Relaxed structures from a DFT study of interstitial H in amorphous In-Ga oxide (In:Ga = 3:1)

They can include metastable forms and reference structures, such as a clean host or a free molecule. Learned potentials proposed many of the starting structures, and made any amorphous part.

A periodic cell (Ga18HIn54O108, charge +1), relaxed in r2SCAN:
181
Lattice="13.2457 0 0 0 13.2457 0 0 0 13.2457" pbc="T T T"
O 8.197 6.962 0.016
In 3.744 8.18 0.011
O 5.678 11.87 0.012
O 10.028 4.977 0.118
Ga 7.233 8.491 0.34
In 12.902 11.426 0.291
O 6.483 1.252 0.382
O 1.825 11.105 0.361
O 3.431 0.068 0.466
In 12.069 5.031 0.575
In 12.854 1.757 0.681
H 1.833 10.204 0.743
O 11.408 10.028 0.752
O 3.497 6.164 0.911
O 6.494 3.845 1.024
O 3.751 3.209 1.082
In 8.129 5.214 1.101
O 11.852 13.18 1.099
In 9.699 0.433 1.212
O 9.037 2.463 1.406
O 1.017 5.169 1.487
In 12.223 8.207 1.722
In 5.29 13.15 1.666
In 9.336 10.151 1.81
O 8.553 12.107 1.84
O 1.224 1.238 1.878
O 1.035 8.574 1.871
O 3.876 8.896 1.949
Ga 7.227 2.349 1.988
O 12.2 3.362 1.975
O 7.383 9.109 2.05
In 2.124 12.577 2.024
In 4.836 4.938 2.082
O 11.838 6.203 2.345
O 6.62 6.098 2.481
O 0.281 11.547 2.498
In 2.079 6.879 2.559
In 2.867 2.341 2.708
O 10.316 8.415 2.774
O 6.648 0.883 3.045
O 9.367 4.958 2.96
O 5.624 11.562 2.996
Ga 0.171 4.426 3.141
Ga 4.463 10.17 3.083
O 3.597 0.461 3.202
In 10.377 3.033 3.22
In 11.902 12.675 3.248
O 10.37 0.903 3.294
Ga 10.315 6.54 3.414
O 10.62 11.051 3.489
O 2.891 11.157 3.521
O 3.653 5.997 3.631
O 7.199 3.298 3.699
O 4.377 3.468 3.698
In 1.087 9.932 3.706
In 7.534 12.197 3.698
In 7.006 8.4 3.924
O 1.57 3.289 3.976
O 0.883 5.882 4.067
O 12.628 8.696 4.069
In 7.529 5.274 4.21
O 8.663 7.151 4.341
Ga 10.982 9.457 4.282
O 12.3 3.572 4.426
O 7.891 10.258 4.537
O 5.107 9.29 4.645
In 5.691 2.213 4.735
O 2.099 8.436 4.808
O 12.562 0.38 4.966
In 3.974 7.46 5.102
In 3.401 12.678 5.091
In 3.004 4.422 5.169
O 11.105 6.307 5.176
O 6.055 6.812 5.23
O 9.843 2.926 5.315
In 0.432 2.152 5.423
O 5.3 0.257 5.486
In 0.052 7.076 5.476
O 0.857 10.934 5.629
O 8.532 12.827 5.57
In 10.444 0.882 5.924
O 10.305 9.218 5.942
O 1.96 0.688 6.086
In 11.468 4.306 6.117
O 8.121 5.342 6.299
O 2.82 6.105 6.33
In 9.502 7.254 6.286
In 8.778 10.704 6.348
O 4.342 3.201 6.378
O 6.812 2.41 6.586
O 3.461 11.208 6.634
In 0.085 12.519 6.653
In 6.89 0.191 6.793
O 1.597 3.408 6.763
In 1.975 9.517 6.756
In 5.215 10.025 6.792
O 12.111 2.156 6.916
Ga 6.749 6.481 6.937
O 11.202 12.344 6.929
O 0.254 8.391 7.031
In 8.652 3.364 7.06
O 12.933 5.553 7.128
O 3.917 8.422 7.102
O 6.82 11.196 7.263
O 7.681 8.015 7.367
In 3.001 2.001 7.622
Ga 5.785 3.63 7.729
O 9.412 1.49 7.763
O 5.491 5.523 7.832
O 10.41 4.292 7.897
Ga 0.949 4.528 8.084
In 3.649 6.525 8.172
O 10.351 7.389 8.201
O 9.405 10.382 8.313
In 11.986 8.687 8.353
O 4.062 0.414 8.463
Ga 10.721 11.638 8.575
O 0.968 12.521 8.562
In 3.089 11.896 8.698
O 6.821 0.223 8.811
In 11.228 2.371 8.829
O 7.469 3.861 8.751
O 4.765 2.811 8.992
O 4.756 10.46 9.015
O 12.18 10.587 9.032
O 2.378 5.159 9.093
In 11.511 5.716 9.051
O 2.126 9.82 9.077
O 12.843 4.033 9.334
In 8.673 8.421 9.277
O 1.944 2.358 9.54
In 6.549 11.457 9.537
O 12.74 7.278 9.703
O 10.243 12.995 9.686
In 8.511 1 9.819
Ga 5.19 1.12 9.878
O 4.363 7.529 9.873
Ga 3.721 9.239 10
Ga 8.427 4.611 10.137
O 9.612 2.738 10.232
O 7.803 6.565 10.151
In 0.988 0.626 10.315
O 12.272 1.372 10.324
In 0.606 10.873 10.281
In 3.498 3.837 10.356
O 7.548 9.824 10.372
O 10.15 5.304 10.557
O 2.306 12.191 10.749
O 5.165 12.666 10.806
O 10.103 8.519 10.912
O 6.794 1.548 10.988
In 5.943 6.661 11.027
In 0.264 3.458 11.213
O 7.878 12.375 11.21
O 5.111 4.818 11.347
Ga 11.176 13.118 11.286
O 4.32 2.081 11.436
In 0.17 7.47 11.617
Ga 8.673 10.746 11.577
O 12.886 12.38 11.631
O 10.468 11.191 11.68
O 13.074 9.598 11.765
O 3.59 9.721 11.762
O 7.951 4.113 11.902
O 2.235 3.991 12.035
In 9.815 6.73 12.016
Ga 11.187 9.481 12.111
O 0.073 5.427 12.178
In 3.787 11.754 12.241
Ga 6.51 13.197 12.182
O 0.984 1.616 12.262
In 6.104 3.124 12.267
In 9.831 3.062 12.319
O 2.08 7.223 12.333
O 10.049 0.878 12.426
O 11.94 3.128 12.606
O 5.739 7.964 12.651
In 2.901 1.995 12.913
O 11.641 7.583 12.929
Ga 2.001 5.484 13.104
O 8.551 9.738 13.097

A periodic cell (Ga18HIn54O108, charge +1), relaxed in HSE06:
181
Lattice="13.2457 0 0 0 13.2457 0 0 0 13.2457" pbc="T T T"
O 8.22 6.941 0.025
In 3.747 8.188 0.021
O 5.651 11.88 0.004
O 10.033 4.953 0.102
In 12.884 11.45 0.311
O 6.469 1.244 0.368
Ga 7.242 8.461 0.35
O 1.785 11.118 0.369
O 3.421 0.065 0.463
In 12.06 5.012 0.601
In 12.864 1.761 0.677
O 11.425 10.027 0.736
H 1.814 10.223 0.753
O 3.498 6.172 0.929
O 6.494 3.828 1.002
O 3.716 3.218 1.096
In 8.131 5.187 1.089
O 11.872 13.196 1.117
In 9.716 0.44 1.223
O 9.03 2.45 1.427
O 1.029 5.159 1.517
In 12.217 8.213 1.711
In 5.284 13.149 1.653
In 9.334 10.152 1.797
O 1.24 1.251 1.852
O 1.018 8.555 1.905
O 3.87 8.953 1.921
O 8.579 12.112 1.851
Ga 7.221 2.345 1.984
O 12.207 3.358 1.985
In 2.119 12.585 2.026
In 4.83 4.932 2.084
O 7.406 9.073 2.06
O 11.819 6.224 2.321
O 6.622 6.048 2.463
O 0.287 11.564 2.525
In 2.057 6.86 2.577
In 2.865 2.341 2.719
O 10.324 8.427 2.764
O 6.634 0.883 3.032
O 9.377 4.952 2.951
O 5.625 11.573 2.982
Ga 4.454 10.189 3.087
O 3.58 0.464 3.198
In 10.38 3.025 3.227
Ga 0.189 4.406 3.16
O 10.394 0.909 3.28
In 11.907 12.683 3.265
Ga 10.312 6.545 3.408
O 10.64 11.054 3.46
O 2.884 11.175 3.533
O 3.643 6.003 3.633
O 7.186 3.302 3.694
O 4.375 3.466 3.703
In 1.084 9.935 3.717
In 7.53 12.209 3.683
In 7.023 8.427 3.948
O 1.582 3.284 3.999
O 0.855 5.887 4.079
O 12.624 8.707 4.096
In 7.543 5.276 4.188
O 8.669 7.151 4.336
Ga 10.979 9.469 4.268
O 12.309 3.56 4.435
O 7.873 10.284 4.531
O 5.102 9.302 4.64
In 5.699 2.226 4.741
O 2.113 8.452 4.808
O 12.567 0.384 4.983
In 3.979 7.468 5.093
In 3.399 12.697 5.089
In 3.025 4.415 5.178
O 11.102 6.301 5.175
O 6.069 6.847 5.218
O 9.858 2.908 5.319
In 0.437 2.152 5.447
O 5.288 0.281 5.489
In 0.014 7.077 5.475
O 0.836 10.914 5.65
O 8.515 12.825 5.572
O 10.256 9.232 5.9
In 10.46 0.889 5.958
O 1.962 0.691 6.09
In 11.477 4.296 6.118
O 8.12 5.319 6.263
O 2.874 6.097 6.319
In 9.521 7.27 6.28
In 8.745 10.706 6.341
O 4.348 3.193 6.382
O 6.818 2.407 6.593
O 3.439 11.227 6.633
In 1.969 9.508 6.75
In 0.092 12.51 6.656
In 6.875 0.184 6.784
O 1.605 3.404 6.776
In 5.172 10.047 6.785
O 12.118 2.174 6.929
Ga 6.769 6.467 6.91
O 0.272 8.358 7.043
O 11.224 12.37 6.951
In 8.659 3.362 7.057
O 12.932 5.532 7.137
O 3.905 8.434 7.097
O 6.789 11.182 7.249
O 7.728 7.969 7.372
In 3.011 2.005 7.625
Ga 5.793 3.629 7.733
O 9.426 1.502 7.767
O 5.503 5.524 7.805
O 10.418 4.286 7.887
Ga 0.951 4.517 8.099
In 3.668 6.521 8.16
O 10.393 7.406 8.189
O 9.391 10.387 8.283
In 12.052 8.653 8.408
O 4.049 0.418 8.474
Ga 10.715 11.62 8.568
O 0.964 12.529 8.564
O 7.484 3.884 8.737
In 3.073 11.906 8.698
O 6.834 0.2 8.796
In 11.233 2.37 8.836
O 4.773 2.811 8.994
In 11.498 5.699 9.046
O 4.738 10.478 9.017
O 12.176 10.569 9.029
O 2.401 5.153 9.076
O 2.115 9.84 9.079
In 8.69 8.419 9.272
O 12.85 4.032 9.364
O 1.957 2.359 9.533
In 6.54 11.454 9.534
O 12.748 7.221 9.732
O 10.211 12.956 9.695
In 8.51 0.99 9.806
Ga 5.184 1.119 9.88
O 4.348 7.542 9.86
Ga 3.705 9.253 9.997
Ga 8.388 4.66 10.138
O 7.763 6.578 10.149
O 9.63 2.702 10.228
In 0.987 0.646 10.307
O 12.263 1.323 10.297
O 7.562 9.832 10.342
In 0.595 10.896 10.283
In 3.504 3.836 10.355
O 10.119 5.325 10.537
O 2.292 12.205 10.748
O 5.159 12.669 10.801
O 10.093 8.503 10.917
O 6.789 1.54 10.967
In 5.912 6.674 11.02
In 0.282 3.494 11.241
O 7.86 12.363 11.218
O 5.13 4.812 11.319
Ga 11.169 13.114 11.274
O 4.321 2.093 11.445
In 0.179 7.461 11.636
Ga 8.661 10.739 11.578
O 12.869 12.367 11.649
O 13.07 9.572 11.709
O 10.455 11.173 11.681
O 3.6 9.726 11.764
O 7.962 4.089 11.885
O 2.245 4.016 12.03
In 9.835 6.725 12.029
Ga 11.199 9.481 12.09
O 0.992 1.644 12.248
In 6.117 3.118 12.247
O 0.076 5.431 12.232
In 3.78 11.761 12.231
Ga 6.499 13.194 12.176
In 9.848 3.053 12.287
O 10.073 0.878 12.446
O 2.079 7.227 12.363
O 11.952 3.122 12.606
O 5.739 7.939 12.665
In 2.906 1.998 12.918
O 11.643 7.594 12.92
Ga 2.01 5.487 13.131
O 8.526 9.738 13.102

A periodic cell (Ga18HIn54O108, charge -1), relaxed in r2SCAN:
181
Lattice="13.2457 0 0 0 13.2457 0 0 0 13.2457" pbc="T T T"
O 5.57 11.84 0.028
O 10.022 4.974 0.095
In 3.633 8.277 0.066
Ga 7.196 8.46 0.343
O 1.868 11.367 0.329
In 13.046 11.359 0.307
O 6.522 1.191 0.389
O 3.51 0.267 0.538
In 12.059 5.01 0.581
In 12.855 1.716 0.689
O 11.42 10.053 0.761
O 3.462 6.189 0.886
O 6.472 3.772 1.006
In 8.105 5.172 1.05
O 3.64 3.314 1.09
O 11.855 13.143 1.112
In 9.711 0.393 1.224
O 9.047 2.428 1.401
O 0.986 5.135 1.462
In 12.226 8.213 1.726
In 5.294 13.13 1.69
In 9.347 10.133 1.785
O 8.544 12.077 1.842
O 1.041 8.498 1.908
O 1.177 1.221 1.953
Ga 7.234 2.31 1.987
O 12.186 3.341 1.976
In 4.815 4.933 2.044
O 3.928 8.804 2.036
O 7.399 9.084 2.042
In 2.126 12.563 2.015
O 11.808 6.206 2.316
O 6.626 6.036 2.385
In 2.056 6.81 2.558
O 0.282 11.495 2.556
In 2.882 2.289 2.695
O 10.305 8.408 2.746
O 9.358 4.918 2.92
O 5.644 11.53 2.993
O 6.661 0.848 3.061
Ga 0.182 4.379 3.14
Ga 4.466 10.151 3.098
In 10.365 3.01 3.213
In 11.909 12.633 3.246
O 3.583 0.422 3.258
O 10.36 0.873 3.321
Ga 10.288 6.512 3.382
O 10.584 11.038 3.513
O 2.903 11.124 3.544
O 3.635 5.949 3.605
O 7.221 3.251 3.695
O 4.411 3.416 3.667
In 1.125 9.883 3.701
In 7.545 12.155 3.718
In 6.999 8.371 3.903
O 1.597 3.278 3.966
O 12.612 8.693 4.031
O 0.828 5.868 4.065
In 7.505 5.241 4.188
O 8.666 7.108 4.282
Ga 10.96 9.43 4.278
O 12.315 3.519 4.42
O 5.096 9.274 4.648
O 7.845 10.222 4.564
In 5.697 2.154 4.733
O 2.097 8.419 4.913
O 12.554 0.365 4.962
O 6.086 6.705 5.017
In 4.002 7.435 5.074
In 3.395 12.587 5.128
In 3.055 4.374 5.156
O 11.078 6.241 5.153
O 9.842 2.923 5.309
In 0.451 2.12 5.402
O 5.309 0.179 5.494
In 13.206 7.063 5.467
O 0.858 10.938 5.64
O 8.533 12.774 5.591
In 10.42 0.87 5.903
O 10.242 9.124 5.902
O 1.968 0.65 6.077
In 11.492 4.264 6.111
O 4.346 3.11 6.346
O 8.024 5.363 6.31
O 2.914 6.063 6.282
In 9.434 7.133 6.272
In 8.737 10.576 6.389
O 6.823 2.373 6.58
O 1.603 3.377 6.747
O 3.445 11.059 6.663
In 0.071 12.524 6.654
In 6.895 0.146 6.804
In 1.75 9.461 6.838
In 5.242 9.952 6.832
O 12.119 2.152 6.909
Ga 6.504 6.678 6.873
O 13.135 8.497 6.919
O 11.193 12.371 6.942
In 8.633 3.409 7.037
O 12.953 5.53 7.119
O 4.963 7.941 7.055
O 7.735 8.042 7.289
O 6.84 11.164 7.326
In 3.002 1.959 7.609
O 9.403 1.511 7.748
Ga 5.797 3.61 7.717
O 5.484 5.446 7.814
H 2.533 8.107 7.77
O 10.414 4.29 7.881
Ga 0.965 4.494 8.075
In 3.651 6.569 8.162
O 10.271 7.308 8.201
O 9.562 10.257 8.3
O 4.06 0.362 8.438
In 11.744 8.778 8.37
O 0.959 12.572 8.538
Ga 10.717 11.674 8.584
In 3.054 11.865 8.712
O 6.794 0.205 8.821
In 11.211 2.375 8.813
O 7.481 3.757 8.793
O 4.762 2.768 8.966
In 11.519 5.732 9.03
O 4.71 10.393 9.023
O 2.392 5.143 9.058
O 12.188 10.651 9.051
O 2.063 9.916 9.21
O 12.84 4.043 9.33
In 8.609 8.334 9.258
O 1.943 2.368 9.511
In 6.47 11.439 9.579
O 12.662 7.361 9.677
O 10.166 12.99 9.704
In 8.471 1.052 9.783
Ga 5.166 1.09 9.873
O 4.287 7.519 9.959
Ga 8.397 4.622 10.14
O 7.723 6.535 10.149
Ga 3.65 9.23 10.069
O 9.627 2.732 10.245
In 0.956 0.66 10.297
O 12.24 1.371 10.307
In 3.512 3.848 10.314
O 7.528 9.786 10.316
In 0.568 10.926 10.342
O 10.121 5.329 10.525
O 2.274 12.285 10.739
O 5.097 12.658 10.825
O 10.072 8.534 10.898
O 6.776 1.506 10.996
In 5.883 6.683 11.085
In 0.237 3.476 11.218
O 7.803 12.299 11.226
O 5.121 4.796 11.346
Ga 11.124 13.075 11.302
O 4.311 2.102 11.417
Ga 8.641 10.684 11.544
In 0.13 7.489 11.584
O 12.837 12.396 11.646
O 10.42 11.175 11.668
O 13.051 9.617 11.801
O 3.545 9.766 11.804
O 7.954 4.085 11.911
O 2.219 4.037 11.981
In 9.812 6.737 12.009
Ga 11.166 9.494 12.132
In 6.109 3.09 12.249
O 0.02 5.441 12.157
Ga 6.451 13.137 12.199
O 0.974 1.654 12.262
In 9.827 3.03 12.327
O 2.025 7.249 12.329
In 3.616 11.819 12.337
O 10.026 0.852 12.439
O 11.93 3.106 12.62
O 5.662 7.991 12.697
In 2.893 2.071 12.89
O 11.607 7.611 12.92
Ga 1.989 5.506 13.085
O 8.532 9.694 13.081
O 8.128 6.921 13.181

A periodic cell (Ga18HIn54O108, charge -1), relaxed in HSE06:
181
Lattice="13.2457 0 0 0 13.2457 0 0 0 13.2457" pbc="T T T"
O 5.534 11.846 0.022
O 10.03 4.944 0.082
In 3.655 8.27 0.075
O 1.841 11.393 0.33
In 13.03 11.383 0.317
O 6.507 1.179 0.372
Ga 7.213 8.43 0.35
O 3.501 0.27 0.534
In 12.052 4.993 0.608
In 12.863 1.721 0.68
O 11.436 10.052 0.746
O 3.463 6.191 0.911
O 6.476 3.754 0.981
In 8.111 5.145 1.044
O 3.62 3.314 1.105
O 11.873 13.16 1.128
In 9.729 0.401 1.232
O 9.039 2.413 1.428
O 0.995 5.127 1.495
In 12.217 8.218 1.72
In 5.284 13.133 1.676
In 9.349 10.133 1.777
O 1.191 1.24 1.924
O 1.02 8.48 1.937
O 8.575 12.082 1.853
Ga 7.227 2.308 1.984
O 12.19 3.337 1.985
O 3.928 8.845 2.016
O 7.418 9.056 2.047
In 2.118 12.575 2.013
In 4.809 4.923 2.051
O 11.789 6.225 2.298
O 6.626 5.987 2.37
In 2.041 6.803 2.581
O 0.287 11.511 2.57
In 2.876 2.293 2.706
O 10.313 8.423 2.742
O 9.365 4.912 2.917
O 6.643 0.852 3.049
O 5.641 11.545 2.985
Ga 4.459 10.167 3.105
In 10.367 3.002 3.22
Ga 0.198 4.36 3.158
O 3.559 0.426 3.251
O 10.382 0.878 3.317
In 11.916 12.642 3.26
Ga 10.284 6.516 3.378
O 10.61 11.041 3.492
O 3.629 5.952 3.611
O 2.897 11.14 3.552
O 7.2 3.263 3.692
O 4.399 3.417 3.676
In 1.12 9.886 3.694
In 7.54 12.169 3.7
In 7.018 8.398 3.918
O 1.604 3.27 3.991
O 0.807 5.868 4.078
O 12.61 8.698 4.058
In 7.515 5.25 4.174
O 8.675 7.113 4.277
Ga 10.958 9.441 4.274
O 12.321 3.511 4.43
O 7.845 10.245 4.546
O 5.102 9.28 4.642
In 5.699 2.177 4.739
O 2.133 8.44 4.878
O 12.56 0.367 4.978
O 6.109 6.726 5
In 4.022 7.439 5.061
In 3.391 12.608 5.122
In 3.061 4.377 5.169
O 11.073 6.233 5.155
O 9.851 2.909 5.312
In 0.453 2.119 5.427
O 5.284 0.221 5.498
In 13.159 7.048 5.462
O 0.829 10.919 5.646
O 8.506 12.779 5.586
In 10.426 0.874 5.927
O 10.207 9.138 5.877
O 1.965 0.65 6.085
In 11.494 4.248 6.116
O 8.041 5.36 6.285
O 2.944 6.075 6.274
In 9.449 7.148 6.27
O 4.343 3.117 6.351
In 8.697 10.579 6.378
O 6.824 2.379 6.586
O 3.432 11.084 6.66
In 0.072 12.512 6.656
In 6.869 0.136 6.791
O 1.606 3.374 6.76
In 1.763 9.451 6.789
In 5.196 9.951 6.843
O 12.12 2.163 6.918
Ga 6.524 6.673 6.855
O 13.181 8.446 6.936
In 8.636 3.41 7.034
O 4.99 7.938 7.043
O 11.207 12.393 6.962
O 12.942 5.505 7.132
O 7.764 8.008 7.303
O 6.792 11.157 7.298
In 3.011 1.964 7.607
O 9.409 1.52 7.746
Ga 5.802 3.61 7.722
H 2.63 8.194 7.741
O 5.496 5.446 7.79
O 10.419 4.278 7.877
Ga 0.965 4.483 8.093
In 3.674 6.566 8.146
O 10.314 7.331 8.195
O 9.482 10.303 8.279
In 11.846 8.714 8.428
O 4.033 0.364 8.453
O 0.943 12.56 8.542
Ga 10.693 11.651 8.573
In 3.033 11.865 8.715
O 6.799 0.183 8.803
In 11.213 2.36 8.817
O 7.493 3.784 8.782
O 4.766 2.766 8.965
O 2.414 5.141 9.04
In 11.502 5.703 9.032
O 4.691 10.404 9.028
O 12.154 10.615 9.055
O 2.045 9.927 9.236
In 8.632 8.351 9.254
O 12.847 4.036 9.363
O 1.951 2.372 9.501
In 6.463 11.434 9.573
O 12.684 7.283 9.716
O 10.133 12.957 9.707
In 8.465 1.042 9.763
Ga 5.157 1.085 9.872
O 4.268 7.53 9.943
Ga 8.355 4.673 10.141
O 7.694 6.558 10.145
Ga 3.628 9.242 10.076
O 9.646 2.69 10.239
In 0.961 0.68 10.287
O 12.231 1.31 10.275
In 3.517 3.848 10.312
O 7.532 9.79 10.304
In 0.545 10.948 10.335
O 10.089 5.341 10.514
O 2.257 12.299 10.74
O 5.088 12.657 10.818
O 10.073 8.514 10.9
O 6.768 1.5 10.97
In 5.853 6.692 11.06
In 0.262 3.515 11.247
O 7.776 12.286 11.233
O 5.141 4.793 11.31
Ga 11.118 13.081 11.284
O 4.312 2.116 11.423
In 0.143 7.486 11.617
Ga 8.625 10.684 11.55
O 10.402 11.163 11.668
O 12.816 12.379 11.657
O 13.043 9.598 11.755
O 3.566 9.76 11.818
O 7.964 4.066 11.891
O 2.235 4.061 11.982
In 9.835 6.73 12.023
Ga 11.172 9.499 12.114
O 0.985 1.683 12.246
In 6.122 3.082 12.227
O 0.03 5.446 12.215
Ga 6.428 13.129 12.192
In 9.846 3.026 12.29
In 3.594 11.815 12.337
O 2.029 7.252 12.363
O 10.053 0.859 12.458
O 11.945 3.103 12.615
O 5.679 7.952 12.704
In 2.901 2.075 12.896
O 11.612 7.617 12.918
Ga 1.996 5.508 13.116
O 8.517 9.694 13.087
O 8.176 6.908 13.214

A periodic cell (Ga18HIn54O108, charge +1), relaxed in r2SCAN:
181
Lattice="13.2457 0 0 0 13.2457 0 0 0 13.2457" pbc="T T T"
O 9.983 5.018 0.122
O 5.595 11.856 0.066
O 8.29 9.787 0.177
O 8.209 7.078 0.281
In 13.146 11.391 0.267
O 6.536 1.229 0.385
O 1.968 11.267 0.365
O 3.509 0.259 0.519
In 12.025 5.02 0.591
Ga 7.005 8.462 0.55
In 12.873 1.732 0.706
O 11.555 10.06 0.779
O 3.419 6.234 0.899
O 6.447 3.82 1.007
O 11.866 13.136 1.05
O 3.591 3.356 1.094
In 8.094 5.196 1.126
In 9.726 0.495 1.247
H 2.878 9.959 1.329
O 9.037 2.524 1.405
O 0.967 5.114 1.46
O 3.669 9.404 1.518
In 12.244 8.228 1.746
In 9.63 10.339 1.745
In 5.311 13.194 1.695
O 1.064 8.495 1.895
O 8.608 12.142 1.858
O 1.137 1.194 2.035
Ga 7.228 2.366 1.986
O 12.178 3.364 1.999
In 2.188 12.578 2.013
In 4.79 4.944 2.06
O 6.268 8.992 2.156
O 11.766 6.264 2.302
O 6.585 6.038 2.485
In 1.978 6.753 2.544
O 0.336 11.537 2.518
In 2.848 2.32 2.696
O 10.267 8.518 2.772
Ga 4.75 10.132 2.909
O 9.354 4.977 2.986
O 6.693 0.917 3.062
O 5.686 11.674 3.088
O 3.622 0.481 3.224
Ga 0.167 4.337 3.155
In 12.015 12.741 3.212
O 10.425 0.936 3.263
In 10.365 3.059 3.253
Ga 10.278 6.584 3.395
O 3.018 11.099 3.47
O 10.706 11.129 3.523
O 3.626 6.015 3.605
O 7.214 3.307 3.711
O 4.376 3.454 3.688
In 1.158 9.935 3.674
In 7.606 12.246 3.714
O 1.581 3.283 3.993
In 6.989 8.423 3.996
O 12.621 8.724 4.035
O 0.802 5.838 4.054
In 7.505 5.28 4.22
O 8.635 7.185 4.321
Ga 10.993 9.507 4.302
O 12.29 3.538 4.45
O 7.985 10.247 4.459
O 5.065 9.3 4.628
In 5.706 2.217 4.744
O 2.05 8.401 4.824
O 12.543 0.399 5.001
In 3.432 12.621 5.042
In 3.948 7.47 5.091
In 3.034 4.397 5.175
O 11.074 6.338 5.159
O 6.032 6.806 5.245
O 9.842 2.919 5.343
In 0.053 7.111 5.443
O 5.288 0.281 5.506
In 0.454 2.149 5.454
O 0.869 10.944 5.591
O 8.545 12.836 5.603
In 10.477 0.897 5.968
O 10.332 9.24 5.979
O 1.981 0.671 6.082
In 11.485 4.336 6.122
O 8.127 5.363 6.297
O 2.834 6.09 6.31
In 9.485 7.259 6.284
O 4.378 3.208 6.388
In 8.763 10.711 6.35
O 6.84 2.399 6.613
O 3.439 11.221 6.638
In 0.108 12.518 6.638
In 6.85 0.168 6.821
O 1.626 3.414 6.764
In 1.963 9.538 6.75
In 5.183 10.042 6.777
O 12.125 2.211 6.928
Ga 6.74 6.482 6.943
O 0.221 8.434 7.001
O 11.216 12.364 6.975
In 8.669 3.373 7.077
O 12.951 5.603 7.079
O 3.897 8.428 7.091
O 6.814 11.178 7.215
O 7.664 8.027 7.36
In 3.038 1.974 7.61
Ga 5.813 3.627 7.746
O 9.472 1.518 7.825
O 10.414 4.349 7.902
O 5.506 5.524 7.864
Ga 0.963 4.577 8.045
In 3.659 6.531 8.151
O 10.292 7.435 8.22
In 11.914 8.757 8.243
O 9.352 10.437 8.348
O 4.152 0.394 8.433
Ga 10.692 11.684 8.609
O 0.944 12.508 8.557
In 3.09 11.931 8.699
O 6.907 0.164 8.84
In 11.254 2.446 8.839
O 7.499 3.9 8.761
O 4.813 2.791 9.002
O 2.119 9.845 9.028
O 4.765 10.488 8.975
O 2.396 5.174 9.065
In 11.503 5.78 9.064
O 12.092 10.581 9.108
O 12.878 4.168 9.317
In 8.627 8.439 9.291
O 2.022 2.306 9.511
In 6.55 11.44 9.596
O 12.638 7.406 9.689
In 8.56 1.016 9.848
O 4.364 7.551 9.84
O 10.301 13.012 9.798
Ga 5.211 1.103 9.903
Ga 3.725 9.266 9.935
Ga 8.477 4.616 10.155
O 7.827 6.588 10.229
In 0.595 10.883 10.234
In 0.96 0.637 10.325
O 12.406 1.637 10.312
O 9.618 2.801 10.263
In 3.487 3.824 10.314
O 7.424 9.727 10.43
O 10.157 5.398 10.594
O 2.276 12.213 10.729
O 5.14 12.666 10.845
O 6.834 1.506 11
In 5.918 6.646 10.98
O 9.871 8.673 11.099
In 0.175 3.428 11.201
O 5.089 4.811 11.329
O 7.844 12.228 11.293
O 4.355 2.108 11.437
Ga 10.994 12.866 11.503
In 0.12 7.455 11.582
O 12.795 12.371 11.593
O 3.57 9.742 11.678
Ga 8.535 10.534 11.734
O 13.099 9.619 11.757
O 7.943 4.15 11.919
O 10.315 11.131 11.94
O 2.176 3.986 11.964
In 9.69 6.786 12.082
Ga 11.24 9.475 12.141
In 6.125 3.115 12.235
O 0.005 5.422 12.182
O 2.046 7.139 12.185
Ga 6.497 13.134 12.219
O 0.993 1.589 12.314
In 3.68 11.779 12.321
O 9.962 0.863 12.444
In 9.808 3.067 12.362
O 11.899 3.11 12.673
O 5.682 7.867 12.65
In 2.91 2.069 12.882
O 11.602 7.644 12.9
Ga 1.947 5.452 13.067
In 3.658 8.134 13.057
